Relaxed structures: Pm-3m TiIr3(110) on Pnma CaZrO3(100)

2 cells of TiIr3(110) on 1 of CaZrO3(100), with [1-10] along [001]; the film is strained by +4.1% and +2.6% in the plane and −1.5% along its normal. The learned potential PET-MAD placed the film on the substrate, for up to three pairs of terminations. DFT then relaxed up to 6 Å on each side of the interface, with the rest of the substrate held and the rest of the film rigid, and the same atoms of each slab alone.

The interface (14 Ca, 30 Ir, 42 O, 10 Ti and 14 Zr atoms), relaxed in r2SCAN+rVV10:
110
Lattice="5.572 0 0 0 7.9986 0 0 0 46.08" pbc="T T F"
O 3.696 0.136 6.776
O 3.696 3.867 6.77
O 0.54 2.001 7.266
Ca 2.909 6.001 7.45
Zr 5.404 0.099 7.688
Ca 2.717 2.005 7.727
Zr 5.404 3.903 7.685
O 5.246 6 7.73
O 1.7 4.42 8.753
O 1.697 7.573 8.757
O 4.569 3.583 9.448
O 4.57 0.414 9.452
O 2.192 2 10.216
Ca 0.105 6 10.175
Zr 2.747 0.003 10.47
Zr 2.748 3.997 10.47
O 3.389 5.998 10.665
Ca 5.497 2.001 10.861
O 1.116 4.466 11.66
O 1.117 7.531 11.662
O 3.882 0.454 12.226
O 3.882 3.545 12.226
O 0.597 2 13.138
Ca 2.711 5.999 13.075
Zr 0 0 13.377
Zr 0 3.999 13.377
O 4.975 5.999 13.616
Ca 2.861 2 13.679
O 1.69 4.454 14.528
O 1.69 7.544 14.528
O 4.475 0.454 15.109
O 4.475 3.545 15.109
O 2.189 2 16.021
Ca 0.075 5.999 15.958
Zr 2.786 0 16.26
Zr 2.786 3.999 16.26
O 3.383 5.999 16.499
Ca 5.497 2 16.562
O 1.096 4.454 17.411
O 1.096 7.544 17.411
O 3.882 0.454 17.992
O 3.882 3.545 17.992
Ca 2.711 5.999 18.841
O 0.597 2 18.904
Zr 0 0 19.143
Zr 0 3.999 19.143
Ca 2.861 2 19.445
O 4.975 5.999 19.381
O 1.69 4.454 20.293
O 1.69 7.544 20.293
O 4.468 0.461 20.867
O 4.468 3.539 20.867
O 2.191 2 21.798
Ca 0.059 6 21.755
Zr 2.787 0.001 22.013
Zr 2.787 3.999 22.013
Ca 5.493 2 22.317
O 3.361 5.999 22.251
O 1.079 4.417 23.146
O 1.079 7.582 23.146
O 3.885 0.449 23.756
O 3.885 3.551 23.756
O 0.472 2 24.608
Ca 2.773 6 24.598
Zr 0.002 4.03 24.875
O 5.024 6 24.859
Zr 0.001 7.969 24.875
Ca 2.726 2 25.075
O 1.911 4.171 25.758
O 1.911 7.828 25.758
Ti 1.869 4.085 27.597
Ti 1.869 7.917 27.597
Ir 4.676 0.012 27.656
Ir 4.676 3.993 27.656
Ir 3.314 2.002 28.69
Ir 3.346 6.001 28.746
Ir 0.502 2.002 28.75
Ir 0.488 6.001 28.776
Ir 1.923 0.004 30.18
Ti 4.726 0.009 30.25
Ir 1.923 4 30.18
Ti 4.726 3.994 30.25
Ir 0.527 2.002 31.437
Ir 3.335 2.002 31.425
Ir 3.331 6.001 31.442
Ir 0.525 6.001 31.452
Ti 1.927 0.001 32.802
Ir 4.712 0.003 32.802
Ti 1.927 4 32.802
Ir 4.712 4.003 32.802
Ir 0.534 2.002 34.139
Ir 3.321 2 34.14
Ir 0.534 6.001 34.139
Ir 3.321 6 34.14
Ir 1.928 0.003 35.468
Ti 4.712 0.004 35.494
Ir 1.928 4.002 35.468
Ti 4.712 4.004 35.494
Ir 0.545 1.998 36.809
Ir 3.311 2.003 36.81
Ir 0.545 5.997 36.809
Ir 3.311 6.003 36.81
Ti 1.93 0.01 38.168
Ir 4.714 0.003 38.182
Ti 1.93 4.009 38.168
Ir 4.714 4.002 38.182
Ir 0.596 2.005 39.366
Ir 3.269 2.001 39.368
Ir 0.596 6.004 39.366
Ir 3.269 6.001 39.368

The strained slab of Pm-3m TiIr3(110) alone (30 Ir and 10 Ti atoms), relaxed in r2SCAN+rVV10:
40
Lattice="5.572 0 0 0 7.9986 0 0 0 25.6" pbc="T T F"
Ti 1.91 0.008 6.963
Ir 4.696 0.006 6.977
Ti 1.907 4.008 6.963
Ir 4.694 4.006 6.977
Ir 0.514 2.006 8.023
Ir 3.306 2.006 8.024
Ir 0.514 6.006 8.023
Ir 3.306 6.006 8.024
Ir 1.91 0.007 9.418
Ir 1.91 4.006 9.418
Ti 4.693 0.009 9.474
Ti 4.696 4.008 9.474
Ir 0.507 2.007 10.74
Ir 3.311 2.007 10.74
Ir 0.508 6.007 10.74
Ir 3.311 6.007 10.74
Ti 1.909 0.006 12.089
Ir 4.694 0.009 12.089
Ti 1.909 4.006 12.089
Ir 4.694 4.008 12.089
Ir 0.516 2.007 13.426
Ir 3.303 2.006 13.427
Ir 0.516 6.006 13.426
Ir 3.303 6.005 13.427
Ir 1.91 0.008 14.756
Ti 4.694 0.009 14.781
Ir 1.91 4.007 14.756
Ti 4.694 4.009 14.781
Ir 0.527 2.003 16.097
Ir 3.292 2.009 16.098
Ir 0.527 6.002 16.097
Ir 3.292 6.008 16.098
Ti 1.912 0.015 17.456
Ir 4.696 0.008 17.469
Ti 1.912 4.015 17.456
Ir 4.696 4.008 17.469
Ir 0.578 2.01 18.653
Ir 3.251 2.007 18.655
Ir 0.578 6.009 18.653
Ir 3.251 6.006 18.655

The interface (14 Ca, 30 Ir, 42 O, 10 Ti and 14 Zr atoms), relaxed in r2SCAN+rVV10:
110
Lattice="5.572 0 0 0 7.9986 0 0 0 46.08" pbc="T T F"
O 3.696 0.136 6.835
O 3.696 3.867 6.83
O 0.54 2.001 7.326
Ca 2.909 6.001 7.509
Zr 5.404 0.099 7.748
Zr 5.404 3.903 7.744
Ca 2.717 2.005 7.786
O 5.246 6 7.789
O 1.7 4.42 8.812
O 1.697 7.573 8.816
O 4.57 0.414 9.512
O 4.569 3.583 9.507
Ca 0.105 6 10.235
O 2.192 2 10.275
Zr 2.747 0.003 10.529
Zr 2.748 3.997 10.53
O 3.389 5.998 10.725
Ca 5.497 2.001 10.92
O 1.116 4.466 11.72
O 1.117 7.531 11.721
O 3.882 0.454 12.286
O 3.882 3.545 12.286
Ca 2.711 5.999 13.134
O 0.597 2 13.197
Zr 0 0 13.436
Zr 0 3.999 13.436
Ca 2.861 2 13.738
O 4.975 5.999 13.675
O 1.69 4.454 14.587
O 1.69 7.544 14.587
O 4.475 0.454 15.168
O 4.475 3.545 15.168
Ca 0.075 5.999 16.017
O 2.189 2 16.08
Zr 2.786 0 16.319
Zr 2.786 3.999 16.319
Ca 5.497 2 16.621
O 3.383 5.999 16.558
O 1.096 4.454 17.47
O 1.096 7.544 17.47
O 3.882 0.454 18.051
O 3.882 3.545 18.051
Ca 2.711 5.999 18.9
O 0.597 2 18.963
Zr 0 0 19.202
Zr 0 3.999 19.202
O 4.975 5.999 19.441
Ca 2.861 2 19.504
O 1.69 4.454 20.353
O 1.69 7.544 20.353
O 4.477 0.453 20.936
O 4.476 3.546 20.935
O 2.187 1.999 21.828
Ca 0.049 5.999 21.832
Zr 2.781 0 22.068
Zr 2.78 4 22.069
Ca 5.503 2.002 22.349
O 3.349 5.999 22.306
O 1.092 4.416 23.218
O 1.095 7.58 23.221
O 3.834 0.461 23.833
O 3.835 3.538 23.831
O 0.456 2 24.635
Ca 2.715 6.002 24.674
O 5.003 6 24.81
Zr 5.511 4.023 24.898
Zr 5.512 7.976 24.896
Ca 2.653 2.001 25.214
O 1.913 4.174 25.973
O 1.912 7.828 25.98
Ir 3.493 4.051 27.446
Ir 3.496 7.953 27.446
Ir 0.618 4.04 27.566
Ir 0.61 7.965 27.567
Ti 4.807 2.007 28.749
Ir 2.066 2.004 28.793
Ir 2.063 6.003 28.84
Ti 4.831 5.999 28.797
Ir 0.706 0.025 30.141
Ir 3.443 0.018 30.088
Ir 0.705 3.983 30.141
Ir 3.444 3.99 30.088
Ti 2.068 2.003 31.465
Ir 4.846 2.004 31.453
Ti 2.061 6.004 31.464
Ir 4.847 6.003 31.451
Ir 0.657 0.005 32.775
Ir 3.444 0.003 32.776
Ir 0.657 4.004 32.775
Ir 3.444 4.002 32.776
Ir 2.049 2.005 34.113
Ti 4.836 2.003 34.113
Ir 2.049 6.005 34.113
Ti 4.836 6.003 34.113
Ir 0.661 0.003 35.468
Ir 3.441 0.003 35.468
Ir 0.661 4.002 35.468
Ir 3.441 4.002 35.468
Ti 2.045 2.005 36.744
Ti 2.045 6.005 36.744
Ir 4.839 2.005 36.764
Ir 4.839 6.004 36.764
Ir 0.654 0.003 38.201
Ir 3.454 0.002 38.195
Ir 0.654 4.002 38.201
Ir 3.454 4.001 38.195
Ti 4.836 2.007 39.232
Ti 4.836 6.006 39.232
Ir 2.053 2.001 39.256
Ir 2.053 6 39.256

The strained slab of Pm-3m TiIr3(110) alone (30 Ir and 10 Ti atoms), relaxed in r2SCAN+rVV10:
40
Lattice="5.572 0 0 0 7.9986 0 0 0 25.6" pbc="T T F"
Ir 0.538 0.008 6.963
Ir 3.466 0.009 6.962
Ir 0.539 4.008 6.963
Ir 3.466 4.008 6.962
Ir 1.999 2.008 8.184
Ti 4.781 2.009 8.196
Ir 1.999 6.007 8.184
Ti 4.782 6.008 8.196
Ir 0.625 0.008 9.51
Ir 3.375 0.008 9.51
Ir 0.625 4.008 9.51
Ir 3.375 4.007 9.51
Ti 2 2.008 10.865
Ir 4.786 2.008 10.862
Ti 2 6.008 10.865
Ir 4.786 6.007 10.862
Ir 0.607 0.009 12.173
Ir 3.394 0.007 12.174
Ir 0.607 4.008 12.173
Ir 3.394 4.007 12.174
Ir 1.999 2.01 13.511
Ti 4.786 2.007 13.511
Ir 1.999 6.009 13.511
Ti 4.786 6.007 13.511
Ir 0.612 0.007 14.866
Ir 3.391 0.007 14.867
Ir 0.612 4.006 14.866
Ir 3.391 4.006 14.867
Ti 1.996 2.009 16.143
Ti 1.996 6.009 16.143
Ir 4.789 2.009 16.162
Ir 4.789 6.008 16.162
Ir 0.604 0.007 17.599
Ir 3.404 0.006 17.593
Ir 0.604 4.006 17.599
Ir 3.404 4.005 17.593
Ti 4.786 2.011 18.63
Ti 4.786 6.01 18.63
Ir 2.003 2.005 18.654
Ir 2.003 6.005 18.654
